Relaxed structures from a DFT study of atomic O adsorbed on Mo(111)

They can include metastable forms and reference structures, such as a clean host or a free molecule. Learned potentials proposed many of the starting structures, and made any amorphous part.

A slab (Mo84O), relaxed in rev-vdW-DF2 with the first 42 atoms held:
85
Lattice="11.7814 0 0 -5.8907 10.203 0 0 0 25" pbc="T T F"
Mo 9.257 0.486 6
Mo 1.683 1.943 6
Mo 5.891 3.401 6
Mo -1.683 4.859 6
Mo 2.525 6.316 6
Mo 6.732 7.774 6
Mo -0.841 9.231 6
Mo 6.732 0.972 6.909
Mo -0.841 2.429 6.909
Mo 3.366 3.887 6.909
Mo 7.574 5.344 6.909
Mo 0 6.802 6.909
Mo 4.208 8.26 6.909
Mo -3.366 9.717 6.909
Mo 0 0 7.818
Mo 4.208 1.458 7.818
Mo 8.415 2.915 7.818
Mo 0.842 4.373 7.818
Mo 5.049 5.83 7.818
Mo -2.525 7.288 7.818
Mo 1.683 8.745 7.818
Mo 9.257 0.486 8.727
Mo 1.683 1.943 8.727
Mo 5.891 3.401 8.727
Mo -1.683 4.859 8.727
Mo 2.525 6.316 8.727
Mo 6.732 7.774 8.727
Mo -0.841 9.231 8.727
Mo 6.732 0.972 9.636
Mo -0.841 2.429 9.636
Mo 3.366 3.887 9.636
Mo 7.574 5.344 9.636
Mo 0 6.802 9.636
Mo 4.208 8.26 9.636
Mo -3.366 9.717 9.636
Mo 0 0 10.545
Mo 4.208 1.458 10.545
Mo 8.415 2.915 10.545
Mo 0.842 4.373 10.545
Mo 5.049 5.83 10.545
Mo -2.525 7.288 10.545
Mo 1.683 8.745 10.545
Mo 9.255 0.486 11.465
Mo 1.683 1.947 11.466
Mo 5.887 3.406 11.464
Mo -1.68 4.86 11.465
Mo 2.526 6.318 11.466
Mo 6.734 7.774 11.468
Mo -0.842 9.234 11.466
Mo 6.724 0.968 12.397
Mo -0.842 2.427 12.393
Mo 3.357 3.899 12.384
Mo 7.572 5.343 12.393
Mo 0.002 6.795 12.397
Mo 4.201 8.255 12.401
Mo -3.361 9.717 12.401
Mo 4.194 1.479 13.294
Mo 8.414 2.909 13.289
Mo 0.857 4.377 13.305
Mo 5.027 5.822 13.306
Mo -2.532 7.288 13.29
Mo 1.676 8.755 13.298
Mo 5.887 10.194 13.292
Mo 1.685 1.946 14.228
Mo 5.872 3.396 14.222
Mo 9.248 0.491 14.277
Mo -1.684 4.856 14.281
Mo 2.517 6.315 14.29
Mo 6.719 7.769 14.277
Mo -0.849 9.223 14.266
Mo 6.7 0.974 15.028
Mo -0.832 2.417 15.014
Mo 7.563 5.325 15.011
Mo -0.01 6.802 15.024
Mo 4.194 8.26 15.028
Mo -3.353 9.728 15.026
Mo 3.358 3.891 15.133
Mo 8.416 2.922 15.735
Mo -2.534 7.276 15.739
Mo 1.67 8.746 15.746
Mo 5.873 10.199 15.739
Mo 4.196 1.476 15.847
Mo 0.757 4.383 15.765
Mo 5.091 5.886 15.764
O 3.664 3.033 16.881

A slab (Mo84O), relaxed in rev-vdW-DF2 with the first 42 atoms held:
85
Lattice="11.7814 0 0 -5.8907 10.203 0 0 0 25" pbc="T T F"
Mo 9.257 0.486 6
Mo 1.683 1.943 6
Mo 5.891 3.401 6
Mo -1.683 4.859 6
Mo 2.525 6.316 6
Mo 6.732 7.774 6
Mo -0.841 9.231 6
Mo 6.732 0.972 6.909
Mo -0.841 2.429 6.909
Mo 3.366 3.887 6.909
Mo 7.574 5.344 6.909
Mo 0 6.802 6.909
Mo 4.208 8.26 6.909
Mo -3.366 9.717 6.909
Mo 0 0 7.818
Mo 4.208 1.458 7.818
Mo 8.415 2.915 7.818
Mo 0.842 4.373 7.818
Mo 5.049 5.83 7.818
Mo -2.525 7.288 7.818
Mo 1.683 8.745 7.818
Mo 9.257 0.486 8.727
Mo 1.683 1.943 8.727
Mo 5.891 3.401 8.727
Mo -1.683 4.859 8.727
Mo 2.525 6.316 8.727
Mo 6.732 7.774 8.727
Mo -0.841 9.231 8.727
Mo 6.732 0.972 9.636
Mo -0.841 2.429 9.636
Mo 3.366 3.887 9.636
Mo 7.574 5.344 9.636
Mo 0 6.802 9.636
Mo 4.208 8.26 9.636
Mo -3.366 9.717 9.636
Mo 0 0 10.545
Mo 4.208 1.458 10.545
Mo 8.415 2.915 10.545
Mo 0.842 4.373 10.545
Mo 5.049 5.83 10.545
Mo -2.525 7.288 10.545
Mo 1.683 8.745 10.545
Mo 9.259 0.489 11.461
Mo 1.681 1.951 11.462
Mo 5.891 3.409 11.466
Mo -1.678 4.864 11.473
Mo 2.523 6.319 11.483
Mo 6.724 7.772 11.467
Mo -0.839 9.224 11.456
Mo 6.735 0.977 12.39
Mo -0.841 2.436 12.409
Mo 3.367 3.881 12.403
Mo 7.567 5.346 12.408
Mo 0 6.796 12.402
Mo 4.202 8.258 12.403
Mo -3.374 9.711 12.388
Mo 11.772 0.008 13.285
Mo 4.213 1.428 13.265
Mo 8.424 2.927 13.296
Mo 0.849 4.387 13.304
Mo 5.024 5.831 13.301
Mo -2.543 7.283 13.287
Mo 1.678 8.755 13.288
Mo 9.252 0.51 14.287
Mo 1.652 1.948 14.273
Mo 5.908 3.415 14.283
Mo -1.69 4.856 14.309
Mo 6.715 7.77 14.296
Mo -0.854 9.233 14.265
Mo 2.502 6.356 14.376
Mo 6.735 0.983 15.006
Mo 3.419 3.715 15.022
Mo 7.544 5.363 15.046
Mo -0.065 6.844 15.017
Mo 4.216 8.328 15.022
Mo -3.388 9.718 15.005
Mo -0.833 2.46 15.052
Mo 4.22 1.388 15.746
Mo 8.415 2.918 15.749
Mo 4.945 5.871 15.749
Mo 1.66 8.782 15.739
Mo 0.001 0.007 15.751
Mo 0.885 4.466 15.753
Mo -2.55 7.296 15.754
O 2.877 5.273 16.21

A slab (Mo84O), relaxed in rev-vdW-DF2 with the first 42 atoms held:
85
Lattice="11.7814 0 0 -5.8907 10.203 0 0 0 25" pbc="T T F"
Mo 9.257 0.486 6
Mo 1.683 1.943 6
Mo 5.891 3.401 6
Mo -1.683 4.859 6
Mo 2.525 6.316 6
Mo 6.732 7.774 6
Mo -0.841 9.231 6
Mo 6.732 0.972 6.909
Mo -0.841 2.429 6.909
Mo 3.366 3.887 6.909
Mo 7.574 5.344 6.909
Mo 0 6.802 6.909
Mo 4.208 8.26 6.909
Mo -3.366 9.717 6.909
Mo 0 0 7.818
Mo 4.208 1.458 7.818
Mo 8.415 2.915 7.818
Mo 0.842 4.373 7.818
Mo 5.049 5.83 7.818
Mo -2.525 7.288 7.818
Mo 1.683 8.745 7.818
Mo 9.257 0.486 8.727
Mo 1.683 1.943 8.727
Mo 5.891 3.401 8.727
Mo -1.683 4.859 8.727
Mo 2.525 6.316 8.727
Mo 6.732 7.774 8.727
Mo -0.841 9.231 8.727
Mo 6.732 0.972 9.636
Mo -0.841 2.429 9.636
Mo 3.366 3.887 9.636
Mo 7.574 5.344 9.636
Mo 0 6.802 9.636
Mo 4.208 8.26 9.636
Mo -3.366 9.717 9.636
Mo 0 0 10.545
Mo 4.208 1.458 10.545
Mo 8.415 2.915 10.545
Mo 0.842 4.373 10.545
Mo 5.049 5.83 10.545
Mo -2.525 7.288 10.545
Mo 1.683 8.745 10.545
Mo 9.265 0.497 11.459
Mo 1.683 1.943 11.465
Mo 5.892 3.399 11.47
Mo -1.678 4.862 11.469
Mo 2.531 6.305 11.457
Mo 6.728 7.776 11.468
Mo -0.853 9.233 11.457
Mo 6.729 0.968 12.4
Mo -0.841 2.426 12.404
Mo 3.365 3.88 12.404
Mo 7.572 5.34 12.408
Mo -0.003 6.797 12.402
Mo 4.208 8.254 12.401
Mo -3.368 9.713 12.403
Mo 1.679 8.744 13.208
Mo 4.207 1.451 13.292
Mo 8.408 2.912 13.294
Mo 0.839 4.377 13.291
Mo 5.042 5.831 13.293
Mo -2.526 7.286 13.294
Mo 5.882 10.202 13.293
Mo 9.215 0.44 14.273
Mo 1.677 1.941 14.29
Mo 5.881 3.403 14.294
Mo -1.696 4.852 14.293
Mo 2.499 6.367 14.28
Mo 6.733 7.773 14.29
Mo -0.793 9.216 14.278
Mo 6.729 0.955 15.025
Mo -0.849 2.422 15.014
Mo 3.355 3.885 15.017
Mo 7.566 5.343 15.03
Mo 0.003 6.807 15.027
Mo 4.191 8.26 15.024
Mo -3.368 9.716 15.017
Mo 11.774 0.008 15.742
Mo 4.19 1.447 15.741
Mo 8.418 2.912 15.737
Mo 0.842 4.362 15.74
Mo 5.037 5.817 15.737
Mo -2.542 7.294 15.741
Mo 1.676 8.74 16.012
O 1.685 8.745 17.722
